Relaxed crystal structures

Cd2V2O7 (C2/m), relaxed in r2SCAN+U:
{"group": "C2/m", "cell": {"a": 7.045, "b": 9.029, "c": 4.995, "beta": 103.06}, "sites": [["Cd", "4g", 0, 0.3059, 0], ["V", "4i", 0.227, 0, 0.4082], ["O", "2c", 0, 0, 0.5], ["O", "4i", 0.3952, 0, 0.7114], ["O", "8j", 0.2376, 0.1553, 0.2203]]}

KV2O4 (P21/m), relaxed in r2SCAN+U:
{"group": "P2_1/m", "cell": {"a": 4.98, "b": 6.031, "c": 6.49, "beta": 103.05}, "sites": [["K", "2e", 0.1944, 0.25, 0.5018], ["V", "2e", -0.019, 0.25, 0.9857], ["V", "2b", 0.5, 0, 0], ["O", "2e", 0.3661, 0.25, 0.1457], ["O", "2e", 0.6303, 0.25, 0.8263], ["O", "4f", 0.8853, 0.0069, 0.1631]]}

KV3O6 (P1), relaxed in r2SCAN+U:
{"group": "P1", "cell": {"a": 4.929, "b": 5.144, "c": 6.663, "alpha": 98.87, "beta": 96.65, "gamma": 118.36}, "sites": [["K", "1a", 0, 0, 0], ["V", "1a", 0.197, 0.1905, 0.5176], ["V", "1a", 0.5225, 0.8541, 0.4996], ["V", "1a", 0.8584, 0.5058, 0.495], ["O", "1a", 0.1321, 0.4675, 0.3449], ["O", "1a", 0.2476, 0.889, 0.6599], ["O", "1a", 0.4706, 0.1265, 0.3466], ["O", "1a", 0.5873, 0.5733, 0.654], ["O", "1a", 0.8007, 0.8003, 0.3531], ["O", "1a", 0.8978, 0.235, 0.6612]]}

Cd2V2O7 (P-31m), relaxed in r2SCAN+U:
{"group": "P-31m", "cell": {"a": 5.404, "c": 7.22}, "sites": [["Cd", "2c", "1/3", "2/3", 0], ["V", "2e", 0, 0, 0.2554], ["O", "1b", 0, 0, 0.5], ["O", "6k", 0.2956, 0, 0.1749]]}

In2V2O7 (C2), relaxed in r2SCAN+U:
{"group": "C2", "cell": {"a": 5.327, "b": 9.236, "c": 7.146, "beta": 90.07}, "sites": [["In", "2a", 0, 0, 0], ["In", "2a", 0, 0.3329, 0], ["V", "4c", 0.0009, 0.6646, 0.2539], ["O", "2b", 0, 0.6541, 0.5], ["O", "4c", 0.1561, 0.8236, 0.165], ["O", "4c", 0.1611, 0.5058, 0.1648], ["O", "4c", 0.1825, 0.1671, 0.165]]}
